Relaxed structures from a DFT study of a proton bound to O at the 180° domain wall on (10-10) in wurtzite ZnO

They can include metastable forms and reference structures, such as a clean host or a free molecule. Learned potentials proposed many of the starting structures, and made any amorphous part.

The defect with the wall at one place (HO108Zn108, charge +1), relaxed in r2SCAN+rVV10:
217
Lattice="10.3901 0 0 0 9.6779 0 0.0026 1.6118 25.273" pbc="T T T"
O 2.93 2.329 0.978
Zn 4.955 2.329 0.998
O 8.125 2.329 0.976
Zn 10.15 2.329 0.996
O 2.929 5.555 0.982
Zn 4.954 5.555 1.004
O 8.125 5.555 0.979
Zn 10.15 5.555 1
O 2.93 8.782 0.979
Zn 4.955 8.782 0.998
O 8.125 8.781 0.976
Zn 10.15 8.782 0.996
O 0.356 0.717 1.9
Zn 2.329 0.717 1.888
O 5.552 0.717 1.901
Zn 7.525 0.717 1.887
O 0.356 3.941 1.901
Zn 2.329 3.941 1.889
O 5.552 3.941 1.902
Zn 7.525 3.942 1.887
O 0.356 7.169 1.902
Zn 2.329 7.169 1.889
O 5.552 7.17 1.902
Zn 7.525 7.169 1.888
O 2.949 0.717 3.758
Zn 4.917 0.717 3.766
O 8.144 0.717 3.757
Zn 10.112 0.717 3.766
O 2.949 3.942 3.759
Zn 4.917 3.941 3.767
O 8.144 3.942 3.758
Zn 10.112 3.942 3.767
O 2.949 7.169 3.759
Zn 4.917 7.169 3.767
O 8.144 7.169 3.758
Zn 10.112 7.169 3.768
O 0.351 2.329 4.688
Zn 2.319 2.329 4.675
O 5.546 2.329 4.688
Zn 7.515 2.329 4.674
O 0.351 5.555 4.687
Zn 2.319 5.555 4.673
O 5.546 5.555 4.685
Zn 7.515 5.555 4.673
O 0.351 8.782 4.687
Zn 2.319 8.782 4.674
O 5.547 8.782 4.685
Zn 7.515 8.782 4.673
O 2.952 2.329 6.546
O 8.148 2.329 6.545
O 2.952 5.555 6.543
Zn 4.925 5.554 6.549
O 8.148 5.554 6.543
O 2.952 8.781 6.544
Zn 4.925 8.782 6.55
O 8.148 8.783 6.543
Zn 4.925 2.329 6.553
Zn 10.121 2.329 6.554
Zn 10.121 5.554 6.553
Zn 10.121 8.783 6.553
Zn 2.355 0.716 7.445
Zn 7.551 0.717 7.445
Zn 2.355 3.943 7.444
Zn 7.55 3.942 7.444
Zn 2.354 7.168 7.442
Zn 7.553 7.168 7.441
O 0.33 0.717 7.469
O 5.526 0.716 7.465
O 0.33 3.942 7.469
O 5.526 3.943 7.464
O 0.329 7.168 7.466
O 5.528 7.168 7.458
Zn 0.372 0.717 9.42
O 2.397 0.714 9.417
Zn 5.564 0.714 9.415
O 7.591 0.716 9.418
Zn 0.372 3.941 9.42
O 2.397 3.943 9.417
Zn 5.564 3.944 9.415
O 7.591 3.942 9.417
Zn 0.368 7.168 9.416
O 2.394 7.168 9.414
Zn 5.564 7.168 9.406
O 7.592 7.168 9.414
Zn 3.005 2.329 10.301
O 4.979 2.329 10.336
Zn 8.198 2.329 10.307
O 10.172 2.329 10.347
Zn 3.001 5.558 10.308
O 4.975 5.559 10.334
Zn 8.198 5.556 10.306
O 10.172 5.554 10.342
Zn 3.001 8.777 10.308
O 4.975 8.777 10.335
Zn 8.198 8.78 10.306
O 10.172 8.781 10.342
Zn 0.429 2.329 12.189
O 2.395 2.329 12.192
Zn 5.649 2.329 12.172
O 7.614 2.329 12.207
Zn 0.429 5.564 12.184
O 2.397 5.561 12.199
Zn 5.639 5.572 12.17
O 7.605 5.554 12.2
Zn 0.43 8.77 12.184
O 2.397 8.774 12.199
Zn 5.639 8.763 12.171
O 7.605 8.782 12.2
Zn 3.034 3.943 13.08
O 5.003 3.945 13.088
Zn 8.239 3.945 13.112
O 10.213 3.942 13.146
Zn 3.037 7.167 13.119
O 5.012 7.168 13.14
Zn 8.23 7.168 13.116
O 10.201 7.167 13.139
Zn 3.035 10.393 13.079
O 5.004 10.39 13.088
Zn 8.24 10.391 13.112
O 10.214 10.393 13.146
Zn 0.555 4.037 14.938
Zn 5.551 4.047 14.927
Zn 0.558 10.295 14.936
Zn 5.552 10.289 14.928
O 2.506 3.935 14.996
O 7.572 3.975 14.974
Zn 0.434 7.167 14.993
O 2.406 7.168 14.989
Zn 5.665 7.168 14.988
O 7.632 7.169 14.997
O 2.509 10.399 14.995
O 7.574 10.364 14.975
O 0.071 2.326 15.941
Zn 3.138 2.329 15.93
O 5.172 2.33 15.933
Zn 7.427 2.331 15.924
O 10.224 5.542 15.932
Zn 3.043 5.583 15.946
Zn 8.251 5.557 15.931
Zn 3.045 8.751 15.946
Zn 8.252 8.781 15.931
O 10.225 8.793 15.932
H 9.496 2.319 15.96
O 5.013 5.586 15.954
O 5.014 8.751 15.954
O 2.515 2.328 17.789
O 7.582 2.329 17.822
O 7.629 5.549 17.786
Zn 0.443 5.561 17.81
O 2.412 5.56 17.795
Zn 5.66 5.568 17.814
Zn 0.444 8.774 17.81
O 2.413 8.775 17.794
Zn 5.66 8.766 17.814
O 7.629 8.786 17.787
Zn 0.567 2.328 17.929
Zn 5.56 2.328 17.93
Zn 8.249 3.946 18.738
O 10.222 3.934 18.725
Zn 3.046 7.167 18.744
O 5.015 7.167 18.736
Zn 8.234 7.167 18.737
O 10.204 7.167 18.727
Zn 8.249 10.389 18.738
O 10.222 10.401 18.725
Zn 3.047 3.975 18.756
O 5.014 3.977 18.755
Zn 3.047 10.36 18.756
O 5.014 10.358 18.755
Zn 0.429 3.949 20.624
O 2.4 3.942 20.593
O 7.61 3.942 20.584
Zn 5.641 3.953 20.636
Zn 0.435 7.168 20.605
O 2.405 7.167 20.589
Zn 5.625 7.168 20.615
O 7.597 7.167 20.583
Zn 0.429 10.386 20.624
O 2.4 10.393 20.593
Zn 5.641 10.382 20.636
O 7.61 10.393 20.584
Zn 3.032 2.328 21.526
O 5.001 2.328 21.517
Zn 8.227 2.328 21.527
O 10.194 2.328 21.519
Zn 3.028 5.557 21.532
O 4.995 5.559 21.532
Zn 8.223 5.559 21.527
O 10.19 5.56 21.522
Zn 3.028 8.778 21.532
O 4.995 8.775 21.532
Zn 8.223 8.775 21.527
O 10.19 8.775 21.522
Zn 0.41 2.328 23.407
O 2.384 2.328 23.375
Zn 5.602 2.328 23.409
O 7.576 2.328 23.373
Zn 0.407 5.556 23.409
O 2.38 5.555 23.38
Zn 5.603 5.557 23.416
O 7.577 5.555 23.375
Zn 0.407 8.779 23.409
O 2.38 8.78 23.38
Zn 5.603 8.778 23.417
O 7.577 8.78 23.375
Zn 2.972 3.941 24.297
O 4.998 3.94 24.303
Zn 8.168 3.941 24.294
O 10.193 3.941 24.3
Zn 2.971 7.167 24.3
O 4.997 7.167 24.311
Zn 8.167 7.167 24.297
O 10.192 7.167 24.305
Zn 2.972 10.394 24.297
O 4.998 10.394 24.303
Zn 8.168 10.394 24.294
O 10.193 10.394 24.301

The defect with the wall at one place (HO108Zn108, charge +1), relaxed in r2SCAN+rVV10:
217
Lattice="10.3901 0 0 0 9.6779 0 0.0026 1.6118 25.273" pbc="T T T"
O 2.962 2.33 0.975
Zn 4.989 2.33 0.967
O 8.16 2.33 0.975
Zn 10.185 2.33 0.978
O 2.963 5.556 0.979
Zn 4.99 5.554 0.976
O 8.156 5.554 0.978
Zn 10.182 5.557 0.981
O 2.963 8.782 0.979
Zn 4.99 8.784 0.976
O 8.156 8.784 0.978
Zn 10.182 8.781 0.981
O 0.382 0.717 1.904
Zn 2.356 0.718 1.867
O 5.578 0.721 1.896
Zn 7.553 0.72 1.869
O 0.382 3.943 1.904
Zn 2.356 3.942 1.867
O 5.578 3.939 1.896
Zn 7.553 3.94 1.869
O 0.382 7.169 1.908
Zn 2.355 7.169 1.867
O 5.574 7.169 1.897
Zn 7.548 7.169 1.863
Zn 4.915 0.734 3.732
Zn 10.124 0.726 3.745
Zn 4.914 3.925 3.732
Zn 10.124 3.933 3.745
Zn 4.905 7.169 3.733
O 2.949 0.717 3.761
O 8.156 0.723 3.76
O 2.949 3.943 3.761
O 8.156 3.936 3.76
O 2.94 7.169 3.768
O 8.159 7.169 3.753
Zn 10.124 7.169 3.75
O 5.551 5.552 4.649
Zn 7.52 5.555 4.641
O 5.551 8.785 4.649
Zn 7.52 8.783 4.641
O 0.353 2.329 4.7
Zn 2.324 2.33 4.678
O 5.542 2.33 4.702
Zn 7.517 2.329 4.681
O 0.34 5.555 4.708
Zn 2.314 5.553 4.672
O 0.34 8.782 4.708
Zn 2.314 8.784 4.672
Zn 4.89 2.329 6.549
O 2.98 5.523 6.535
Zn 5.003 5.45 6.489
Zn 9.999 5.458 6.499
O 2.981 8.814 6.535
Zn 5.003 8.887 6.489
Zn 10 8.877 6.499
O 2.922 2.33 6.559
O 8.148 2.329 6.551
Zn 10.119 2.329 6.554
O 8.047 5.561 6.557
O 8.048 8.775 6.557
O 0.33 0.704 7.494
Zn 2.303 0.718 7.493
O 5.542 0.747 7.516
Zn 7.511 0.745 7.508
Zn 2.303 3.941 7.493
O 5.541 3.912 7.516
Zn 7.51 3.913 7.508
O 0.329 3.954 7.494
O 0.088 7.167 7.506
H 1.054 7.165 7.534
Zn 3.127 7.169 7.484
O 5.383 7.168 7.494
Zn 7.418 7.168 7.492
O 2.925 0.711 9.349
O 2.925 3.948 9.349
Zn 4.894 0.731 9.375
O 8.141 0.722 9.356
Zn 10.11 0.722 9.371
Zn 4.894 3.928 9.375
O 8.141 3.937 9.356
Zn 10.11 3.936 9.372
O 2.971 7.168 9.382
O 8.038 7.168 9.352
Zn 4.994 7.168 9.491
Zn 9.986 7.168 9.494
O 0.35 2.329 10.289
Zn 2.32 2.329 10.299
O 5.539 2.329 10.298
Zn 7.509 2.329 10.306
O 5.54 5.52 10.317
Zn 7.507 5.521 10.318
O 0.332 5.562 10.288
Zn 2.305 5.55 10.299
O 0.332 8.774 10.288
Zn 2.305 8.787 10.299
O 5.54 8.817 10.317
Zn 7.507 8.816 10.318
O 2.958 2.33 12.145
O 2.944 5.555 12.145
O 2.944 8.782 12.145
Zn 4.93 2.33 12.176
O 8.15 2.33 12.151
Zn 10.12 2.33 12.167
Zn 4.914 5.544 12.198
Zn 10.126 5.547 12.186
O 8.155 5.555 12.155
Zn 4.914 8.793 12.198
O 8.155 8.782 12.155
Zn 10.126 8.79 12.186
O 0.365 3.937 13.084
Zn 2.332 3.938 13.089
O 5.56 3.938 13.094
Zn 7.527 3.94 13.094
O 0.361 7.168 13.08
Zn 2.328 7.169 13.088
O 5.554 7.168 13.079
Zn 7.523 7.168 13.088
O 0.365 10.4 13.084
Zn 2.332 10.4 13.089
O 5.56 10.4 13.094
Zn 7.527 10.397 13.094
O 2.979 3.942 14.937
O 8.176 3.942 14.941
O 2.98 7.168 14.935
O 8.172 7.168 14.936
O 2.979 10.395 14.937
O 8.176 10.395 14.941
Zn 4.953 3.94 14.979
Zn 10.149 3.941 14.972
Zn 4.954 7.168 14.971
Zn 10.146 7.168 14.969
Zn 4.953 10.397 14.979
Zn 10.15 10.396 14.971
O 0.364 2.329 15.867
Zn 2.389 2.33 15.859
O 5.559 2.33 15.873
Zn 7.585 2.33 15.862
O 0.363 5.556 15.863
Zn 2.389 5.556 15.856
O 5.559 5.557 15.865
Zn 7.585 5.556 15.858
O 0.363 8.781 15.862
Zn 2.389 8.781 15.856
O 5.559 8.78 15.865
Zn 7.585 8.781 15.858
Zn 0.405 2.33 17.835
O 2.43 2.33 17.813
Zn 5.601 2.33 17.839
O 7.626 2.33 17.816
Zn 0.405 5.556 17.831
O 2.429 5.556 17.811
Zn 5.6 5.556 17.833
O 7.625 5.556 17.813
Zn 0.405 8.782 17.831
O 2.43 8.781 17.81
Zn 5.6 8.781 17.833
O 7.625 8.781 17.813
Zn 3.03 3.943 18.722
O 5.003 3.944 18.737
Zn 8.226 3.944 18.723
O 10.199 3.944 18.736
Zn 3.03 7.169 18.721
O 5.003 7.169 18.736
Zn 8.226 7.169 18.722
O 10.199 7.169 18.735
Zn 3.03 10.394 18.722
O 5.003 10.393 18.737
Zn 8.226 10.394 18.724
O 10.199 10.394 18.736
Zn 0.444 3.943 20.602
O 2.412 3.943 20.592
Zn 5.638 3.943 20.602
O 7.607 3.943 20.593
Zn 0.443 7.169 20.601
O 2.411 7.169 20.591
Zn 5.638 7.17 20.601
O 7.607 7.169 20.593
Zn 0.443 10.394 20.602
O 2.411 10.394 20.592
Zn 5.638 10.393 20.602
O 7.607 10.394 20.593
Zn 3.041 2.329 21.507
O 5.009 2.329 21.519
Zn 8.237 2.33 21.508
O 10.205 2.329 21.521
Zn 3.041 5.556 21.508
O 5.009 5.557 21.52
Zn 8.237 5.556 21.508
O 10.205 5.556 21.522
Zn 3.041 8.781 21.509
O 5.009 8.781 21.522
Zn 8.236 8.781 21.51
O 10.205 8.781 21.523
Zn 0.435 2.328 23.387
O 2.408 2.328 23.377
Zn 5.631 2.329 23.384
O 7.604 2.329 23.378
Zn 0.435 5.557 23.387
O 2.408 5.557 23.378
Zn 5.631 5.557 23.384
O 7.604 5.556 23.378
Zn 0.435 8.781 23.388
O 2.408 8.781 23.379
Zn 5.631 8.781 23.387
O 7.604 8.781 23.38
Zn 3.003 3.942 24.275
O 5.028 3.942 24.292
Zn 8.202 3.942 24.276
O 10.227 3.942 24.3
Zn 3.006 7.168 24.279
O 5.03 7.168 24.299
Zn 8.201 7.168 24.279
O 10.226 7.169 24.303
Zn 3.006 10.394 24.279
O 5.03 10.395 24.299
Zn 8.201 10.395 24.279
O 10.226 10.394 24.303

The defect with the wall at one place (HO108Zn108, charge +1), relaxed in r2SCAN+rVV10:
217
Lattice="10.3901 0 0 0 9.6779 0 0.0026 1.6118 25.273" pbc="T T T"
O 2.94 2.33 0.978
Zn 4.966 2.329 0.989
O 8.136 2.33 0.975
Zn 10.161 2.33 0.988
O 2.94 5.557 0.977
Zn 4.966 5.557 0.989
O 8.136 5.557 0.975
Zn 10.161 5.557 0.988
O 2.941 8.783 0.977
Zn 4.966 8.783 0.988
O 8.136 8.783 0.974
Zn 10.161 8.783 0.987
O 0.366 0.717 1.898
Zn 2.339 0.717 1.881
O 5.562 0.717 1.899
Zn 7.535 0.717 1.879
O 0.366 3.943 1.897
Zn 2.339 3.943 1.879
O 5.562 3.943 1.896
Zn 7.535 3.943 1.877
O 0.366 7.17 1.897
Zn 2.339 7.17 1.879
O 5.562 7.17 1.897
Zn 7.535 7.17 1.877
O 2.956 0.718 3.758
Zn 4.925 0.717 3.758
O 8.152 0.718 3.755
Zn 10.12 0.718 3.758
O 2.957 3.943 3.756
Zn 4.925 3.942 3.755
O 8.152 3.943 3.754
Zn 10.12 3.943 3.757
O 2.957 7.17 3.756
Zn 4.924 7.171 3.755
O 8.152 7.171 3.754
Zn 10.12 7.17 3.757
O 0.359 2.33 4.685
Zn 2.327 2.331 4.667
O 5.551 2.331 4.684
Zn 7.519 2.331 4.663
O 0.358 5.556 4.683
Zn 2.325 5.557 4.663
O 5.553 5.556 4.677
Zn 7.521 5.557 4.661
O 0.359 8.783 4.685
Zn 2.328 8.782 4.667
O 5.551 8.782 4.684
Zn 7.519 8.783 4.663
O 2.956 2.332 6.545
Zn 4.931 2.33 6.545
O 8.153 2.331 6.538
Zn 10.125 2.331 6.543
O 2.955 5.556 6.541
Zn 4.928 5.557 6.534
O 8.154 5.556 6.536
Zn 10.126 5.556 6.542
O 2.956 8.781 6.545
Zn 4.931 8.783 6.545
O 8.153 8.782 6.538
Zn 10.125 8.782 6.543
Zn 2.35 0.718 7.431
Zn 7.563 0.718 7.434
Zn 2.356 3.946 7.438
Zn 7.559 3.945 7.432
Zn 2.356 7.167 7.438
Zn 7.559 7.168 7.432
O 0.326 0.718 7.469
O 5.54 0.718 7.458
O 0.331 3.943 7.466
O 5.533 3.947 7.455
O 0.331 7.17 7.466
O 5.533 7.166 7.455
Zn 0.368 0.717 9.414
O 2.391 0.717 9.41
Zn 5.591 0.717 9.402
O 7.615 0.717 9.415
O 2.394 3.95 9.415
O 7.605 3.944 9.409
Zn 0.367 3.952 9.41
Zn 5.578 3.963 9.398
Zn 5.578 7.15 9.398
Zn 0.367 7.16 9.41
O 2.395 7.163 9.415
O 7.605 7.169 9.41
Zn 3.007 2.332 10.277
O 4.98 2.335 10.3
Zn 8.212 2.334 10.304
Zn 3.008 5.556 10.318
Zn 8.202 5.556 10.311
Zn 3.008 8.781 10.277
O 4.98 8.778 10.3
Zn 8.213 8.779 10.305
O 10.189 2.331 10.36
O 4.987 5.556 10.355
O 10.177 5.556 10.352
O 10.19 8.781 10.36
Zn 5.539 2.436 12.141
Zn 5.54 8.677 12.141
O 2.492 2.323 12.203
Zn 0.542 2.423 12.151
O 7.557 2.366 12.177
Zn 0.423 5.556 12.206
O 2.391 5.556 12.198
Zn 5.654 5.556 12.203
O 7.619 5.557 12.202
Zn 0.544 8.688 12.15
O 7.558 8.748 12.177
O 2.493 8.789 12.203
Zn 8.239 3.945 13.133
O 10.213 3.93 13.14
Zn 8.24 7.168 13.133
O 10.213 7.182 13.14
Zn 3.126 10.395 13.134
O 5.16 10.395 13.138
Zn 7.425 10.396 13.119
Zn 3.03 3.971 13.151
O 5 3.974 13.163
Zn 3.031 7.141 13.151
O 5 7.138 13.163
O 0.061 10.394 13.156
H 9.486 10.392 13.21
Zn 0.439 3.949 15.017
O 2.408 3.948 15.003
O 7.624 3.938 14.992
Zn 5.656 3.957 15.02
Zn 0.439 7.163 15.017
O 2.408 7.164 15.003
Zn 5.656 7.154 15.02
O 7.624 7.174 14.992
O 2.516 10.395 14.998
O 7.583 10.395 15.018
Zn 0.571 10.395 15.143
Zn 5.56 10.395 15.132
Zn 8.246 2.334 15.942
O 10.22 2.322 15.933
O 5.012 5.556 15.943
Zn 8.231 5.556 15.943
O 10.201 5.556 15.934
Zn 8.246 8.778 15.942
O 10.22 8.79 15.933
Zn 3.047 2.365 15.964
O 5.014 2.364 15.961
Zn 3.042 5.556 15.95
Zn 3.047 8.747 15.964
O 5.014 8.748 15.961
Zn 0.431 2.338 17.829
O 2.402 2.33 17.8
Zn 5.644 2.341 17.84
O 7.613 2.33 17.789
Zn 0.437 5.556 17.809
O 2.407 5.556 17.797
Zn 5.627 5.556 17.819
O 7.599 5.556 17.79
Zn 0.431 8.773 17.829
O 2.402 8.781 17.8
Zn 5.644 8.771 17.84
O 7.613 8.782 17.789
Zn 3.028 3.945 18.745
O 4.998 3.947 18.739
Zn 8.223 3.947 18.738
O 10.193 3.949 18.729
Zn 3.028 7.166 18.745
O 4.998 7.164 18.739
Zn 8.223 7.164 18.738
O 10.193 7.163 18.729
Zn 3.033 10.395 18.739
O 5.005 10.395 18.724
Zn 8.227 10.395 18.739
O 10.198 10.395 18.726
Zn 0.422 3.945 20.606
O 2.393 3.943 20.592
Zn 5.619 3.945 20.613
O 7.59 3.943 20.587
Zn 0.422 7.167 20.607
O 2.393 7.168 20.592
Zn 5.619 7.166 20.614
O 7.59 7.168 20.587
Zn 0.426 10.395 20.604
O 2.398 10.395 20.587
Zn 5.618 10.395 20.606
O 7.59 10.395 20.585
Zn 3.023 2.33 21.522
O 4.991 2.329 21.519
Zn 8.218 2.329 21.519
O 10.186 2.329 21.516
Zn 3.022 5.556 21.525
O 4.989 5.556 21.526
Zn 8.217 5.556 21.521
O 10.184 5.556 21.521
Zn 3.023 8.782 21.522
O 4.991 8.783 21.52
Zn 8.218 8.782 21.519
O 10.186 8.782 21.516
Zn 0.409 2.33 23.395
O 2.383 2.329 23.377
Zn 5.605 2.329 23.398
O 7.579 2.329 23.374
Zn 0.409 5.556 23.399
O 2.383 5.556 23.38
Zn 5.605 5.556 23.404
O 7.579 5.556 23.377
Zn 0.409 8.782 23.396
O 2.383 8.782 23.377
Zn 5.605 8.782 23.398
O 7.579 8.782 23.374
Zn 2.977 3.942 24.291
O 5.003 3.941 24.3
Zn 8.173 3.942 24.288
O 10.198 3.942 24.298
Zn 2.978 7.169 24.29
O 5.003 7.17 24.3
Zn 8.173 7.169 24.288
O 10.198 7.17 24.298
Zn 2.977 10.395 24.29
O 5.003 10.395 24.299
Zn 8.174 10.395 24.287
O 10.199 10.395 24.297

The defect with the wall at one place (HO108Zn108, charge +1), relaxed in r2SCAN+rVV10:
217
Lattice="10.3901 0 0 0 9.6779 0 0.0026 1.6118 25.273" pbc="T T T"
O 2.947 2.329 0.977
Zn 4.972 2.329 0.986
O 8.142 2.33 0.977
Zn 10.167 2.33 0.99
O 2.947 5.556 0.976
Zn 4.972 5.557 0.985
O 8.142 5.556 0.977
Zn 10.167 5.557 0.989
O 2.947 8.783 0.976
Zn 4.973 8.783 0.985
O 8.142 8.783 0.977
Zn 10.167 8.783 0.989
O 0.374 0.717 1.9
Zn 2.347 0.717 1.882
O 5.57 0.717 1.895
Zn 7.543 0.717 1.883
O 0.373 3.943 1.899
Zn 2.347 3.943 1.879
O 5.57 3.943 1.891
Zn 7.543 3.943 1.881
O 0.374 7.17 1.899
Zn 2.347 7.17 1.88
O 5.57 7.17 1.892
Zn 7.544 7.17 1.881
Zn 4.935 3.943 3.749
Zn 4.935 7.17 3.749
O 2.968 0.717 3.757
Zn 4.936 0.717 3.753
O 8.164 0.717 3.757
Zn 10.131 0.717 3.76
O 2.968 3.943 3.754
O 8.164 3.943 3.755
Zn 10.131 3.943 3.759
O 2.968 7.169 3.754
O 8.164 7.17 3.755
Zn 10.132 7.17 3.759
O 0.371 2.33 4.689
Zn 2.342 2.332 4.67
O 5.566 2.331 4.678
Zn 7.537 2.331 4.672
O 0.37 5.556 4.688
Zn 2.341 5.556 4.668
O 5.568 5.556 4.673
Zn 7.539 5.556 4.67
O 0.371 8.783 4.69
Zn 2.342 8.781 4.671
O 5.566 8.781 4.678
Zn 7.537 8.782 4.672
O 2.966 2.332 6.546
Zn 4.937 2.333 6.529
O 8.163 2.332 6.545
Zn 10.133 2.331 6.542
O 2.966 5.556 6.542
Zn 4.936 5.556 6.521
O 8.164 5.556 6.543
Zn 10.134 5.556 6.542
O 2.966 8.78 6.546
Zn 4.937 8.779 6.529
O 8.163 8.78 6.546
Zn 10.133 8.782 6.543
Zn 2.324 0.717 7.441
O 0.358 0.717 7.489
O 5.571 0.717 7.456
Zn 7.539 0.717 7.451
O 0.365 3.943 7.483
Zn 2.332 3.946 7.451
O 5.563 3.947 7.464
Zn 7.532 3.945 7.452
O 0.365 7.169 7.483
Zn 2.332 7.166 7.451
O 5.563 7.165 7.464
Zn 7.532 7.167 7.452
O 2.966 0.717 9.316
Zn 4.934 0.717 9.296
O 8.16 0.717 9.338
O 8.161 3.941 9.332
Zn 10.135 3.94 9.339
O 2.963 3.957 9.331
Zn 4.934 3.971 9.311
Zn 4.934 7.141 9.311
O 2.963 7.156 9.331
O 8.161 7.171 9.332
Zn 10.135 7.172 9.339
Zn 10.137 0.717 9.351
Zn 2.399 2.331 10.213
O 5.514 2.335 10.222
Zn 7.545 2.333 10.213
Zn 2.347 5.556 10.24
Zn 7.578 5.556 10.236
Zn 2.399 8.782 10.214
O 5.514 8.777 10.222
Zn 7.545 8.779 10.213
O 0.368 2.33 10.268
O 0.321 5.556 10.275
O 5.549 5.556 10.268
O 0.368 8.783 10.269
Zn 5.455 2.425 12.139
Zn 5.455 8.686 12.139
O 2.494 2.323 12.201
Zn 0.477 2.419 12.194
O 7.565 2.361 12.186
Zn 0.357 5.556 12.228
O 2.382 5.556 12.211
Zn 5.603 5.556 12.221
O 7.626 5.556 12.209
Zn 0.476 8.693 12.194
O 7.565 8.75 12.186
O 2.493 8.789 12.201
Zn 8.208 3.94 13.125
Zn 3.001 3.971 13.141
Zn 3.001 7.141 13.141
Zn 8.208 7.171 13.125
Zn 3.094 10.395 13.125
O 5.132 10.395 13.133
Zn 7.404 10.395 13.103
O 10.187 3.932 13.157
O 4.976 3.97 13.162
O 4.975 7.141 13.162
O 10.187 7.18 13.157
O 0.018 10.395 13.179
H 9.449 10.396 13.295
Zn 0.428 3.949 15.032
O 2.394 3.946 15.003
O 7.609 3.937 14.994
Zn 5.644 3.955 15.019
Zn 0.428 7.162 15.032
O 2.394 7.165 15.003
Zn 5.644 7.156 15.019
O 7.609 7.174 14.994
O 2.507 10.395 15
O 7.572 10.395 15.01
Zn 5.551 10.395 15.127
Zn 0.571 10.395 15.169
Zn 8.231 2.333 15.938
O 10.206 2.321 15.939
Zn 3.03 5.556 15.946
O 5 5.556 15.938
Zn 8.216 5.556 15.941
O 10.187 5.556 15.942
Zn 8.231 8.779 15.938
O 10.206 8.79 15.939
Zn 3.039 2.367 15.963
O 5.005 2.361 15.959
Zn 3.039 8.745 15.963
O 5.005 8.75 15.959
Zn 0.423 2.339 17.835
O 2.394 2.33 17.8
Zn 5.637 2.34 17.838
O 7.605 2.329 17.789
Zn 0.429 5.555 17.816
O 2.399 5.555 17.796
Zn 5.618 5.555 17.815
O 7.589 5.555 17.791
Zn 0.423 8.772 17.835
O 2.394 8.781 17.8
Zn 5.637 8.771 17.838
O 7.605 8.782 17.789
Zn 3.021 3.945 18.744
O 4.991 3.947 18.736
Zn 8.214 3.947 18.737
O 10.185 3.949 18.734
Zn 3.021 7.166 18.744
O 4.991 7.164 18.736
Zn 8.214 7.164 18.738
O 10.185 7.162 18.734
Zn 3.026 10.394 18.739
O 4.997 10.394 18.723
Zn 8.221 10.394 18.739
O 10.191 10.394 18.73
Zn 0.419 3.944 20.61
O 2.39 3.943 20.592
Zn 5.615 3.945 20.611
O 7.586 3.942 20.588
Zn 0.419 7.166 20.61
O 2.39 7.168 20.592
Zn 5.615 7.165 20.611
O 7.586 7.168 20.588
Zn 0.423 10.394 20.607
O 2.394 10.394 20.588
Zn 5.615 10.394 20.604
O 7.586 10.394 20.586
Zn 3.021 2.329 21.521
O 4.988 2.329 21.517
Zn 8.215 2.329 21.52
O 10.183 2.329 21.519
Zn 3.019 5.555 21.524
O 4.987 5.555 21.524
Zn 8.214 5.555 21.522
O 10.181 5.555 21.523
Zn 3.021 8.781 21.522
O 4.988 8.782 21.517
Zn 8.215 8.781 21.52
O 10.183 8.782 21.519
Zn 0.41 2.329 23.397
O 2.384 2.329 23.377
Zn 5.606 2.329 23.395
O 7.58 2.329 23.376
Zn 0.41 5.555 23.401
O 2.383 5.555 23.38
Zn 5.606 5.555 23.401
O 7.58 5.555 23.378
Zn 0.41 8.781 23.397
O 2.384 8.781 23.377
Zn 5.606 8.782 23.395
O 7.58 8.781 23.376
Zn 2.979 3.941 24.29
O 5.005 3.941 24.297
Zn 8.175 3.941 24.29
O 10.201 3.941 24.3
Zn 2.979 7.169 24.29
O 5.005 7.169 24.296
Zn 8.176 7.169 24.29
O 10.201 7.169 24.3
Zn 2.979 10.394 24.29
O 5.005 10.394 24.296
Zn 8.176 10.394 24.29
O 10.201 10.394 24.299
